Relaxed point defects in La4PtCu3 (Pm)

Each is one defect in a periodic cell, named by the atoms that it adds and removes. Nearby atoms may have rearranged, and its site needn't be the most stable one. Unless it was free, the lattice is the bulk crystal's, which may come from another functional.

One La vacancy (Cu18La23Pt6), relaxed in r2SCAN:
47
Lattice="-7.4967 0 5.6184 0.1355 0 11.4669 0.271 13.8232 22.9338" pbc="T T T"
La -2.334 0 2.267
La -1.305 2.273 5.09
Cu -3.478 0 5.221
La -6.192 0 6.278
Cu -0.12 2.308 7.869
La -5.076 2.223 9.148
Pt -7.172 0 9.269
La -1.285 2.179 10.598
Cu -3.378 4.574 10.78
Cu -3.474 0 11.008
Cu -3.922 2.318 11.989
La -6.107 0 12.08
Cu -0.153 2.277 13.611
La -2.202 4.578 13.62
Cu -0.12 6.912 13.592
Pt -7.011 0 14.927
La -4.989 2.322 14.91
Pt -7.093 4.598 14.994
La -1.166 6.912 16.438
Cu -3.303 4.609 16.559
Cu -3.895 2.313 17.702
Cu -3.848 6.912 17.731
La -6.008 4.563 17.807
Cu -0.061 6.912 19.319
Cu 0.015 11.515 19.336
La -2.142 4.642 19.383
La -2.142 9.181 19.383
La -4.949 6.912 20.623
Pt -7.011 4.573 20.689
La -1.149 11.644 22.065
La -1.081 6.912 22.182
Cu -3.242 9.249 22.247
Cu -3.76 6.912 23.441
La -5.931 4.596 23.518
La -5.931 9.227 23.518
Cu -3.787 11.505 23.456
La -2.067 9.245 25.087
Cu -0.018 11.546 25.078
La -4.904 6.912 26.387
La -4.853 11.502 26.377
Pt -6.957 9.225 26.461
Cu -3.167 9.214 28.026
La -1.034 11.55 28.024
Cu -3.76 11.51 29.169
La -5.872 9.26 29.274
La -4.805 11.601 32.082
Pt -6.875 9.25 32.156

One Pt vacancy (Cu18La24Pt5), relaxed in r2SCAN:
47
Lattice="-7.4967 0 5.6184 0.1355 0 11.4669 0.271 13.8232 22.9338" pbc="T T T"
La -2.313 0 2.168
La -1.329 2.331 5.008
Cu -3.419 0 5.074
La -6.147 0 6.357
La -2.316 0 7.914
Cu -0.19 2.294 7.88
La -5.067 2.314 9.149
La -1.228 2.307 10.737
Cu -3.431 0 10.814
Cu -3.393 4.597 10.829
Cu -3.924 2.28 12
La -6.072 0 12.089
Cu -0.136 2.327 13.597
Cu -0.119 6.912 13.628
La -2.236 4.616 13.663
La -5.005 2.292 14.925
Pt -7.073 4.6 14.943
Pt -7.061 0 14.975
La -1.16 6.912 16.492
Cu -3.302 4.608 16.562
Cu -3.849 2.309 17.749
Cu -3.833 6.912 17.741
La -5.975 4.617 17.782
Cu -0.049 6.912 19.347
Cu -0.054 11.529 19.347
La -2.152 4.607 19.413
La -2.152 9.216 19.413
La -4.939 6.912 20.645
Pt -7.025 4.605 20.662
La -1.081 6.912 22.227
La -1.093 11.516 22.204
Cu -3.257 9.227 22.295
La -5.938 4.572 23.496
Cu -3.779 6.912 23.465
La -5.938 9.251 23.496
Cu -3.788 11.543 23.467
La -2.1 9.207 25.13
Cu -0.001 11.496 25.064
La -4.886 6.912 26.359
Pt -6.938 9.223 26.41
La -4.87 11.531 26.391
La -1.058 11.492 27.942
Cu -3.166 9.215 28.029
La -5.84 9.207 29.249
Cu -3.713 11.515 29.216
Pt -6.89 9.218 32.129
La -4.796 11.509 32.083

One Cu vacancy (Cu17La24Pt6), relaxed in r2SCAN:
47
Lattice="-7.4967 0 5.6184 0.1355 0 11.4669 0.271 13.8232 22.9338" pbc="T T T"
La -2.377 0.012 2.17
La -1.295 2.304 4.953
Cu -3.438 0.018 5.097
La -6.111 0.001 6.349
La -2.275 0.009 7.927
Pt -7.156 0.011 9.217
La -5.068 2.304 9.208
La -1.181 2.304 10.652
Cu -3.38 0.009 10.813
Cu -3.38 4.599 10.813
Cu -3.906 2.304 12.018
La -6.056 0 12.08
Cu -0.127 2.304 13.57
La -2.242 4.596 13.637
Cu -0.139 6.904 13.603
La -5.075 2.304 14.947
Pt -7.057 4.656 14.999
La -1.158 6.884 16.478
Cu -3.302 4.59 16.564
Cu -3.836 6.902 17.736
Cu -3.803 2.304 17.764
La -5.976 4.607 17.816
Cu -0.062 6.922 19.325
Cu -0.062 11.509 19.325
La -2.139 4.598 19.394
La -2.188 9.215 19.388
La -4.96 6.899 20.637
Pt -7.02 4.597 20.684
La -1.108 6.911 22.19
La -1.108 11.52 22.19
Cu -3.258 9.215 22.293
La -5.92 4.607 23.547
Cu -3.789 6.906 23.469
La -5.936 9.215 23.493
Cu -3.789 11.525 23.469
La -2.086 9.215 25.132
Cu -0.003 11.527 25.07
La -4.888 6.924 26.365
Pt -6.973 9.215 26.398
La -4.888 11.507 26.365
La -1.023 11.547 27.945
Cu -3.18 9.215 28.026
La -5.873 9.215 29.242
Cu -3.7 11.529 29.203
Pt -6.895 9.215 32.141
La -4.824 11.532 32.104
Pt -6.786 13.775 37.933
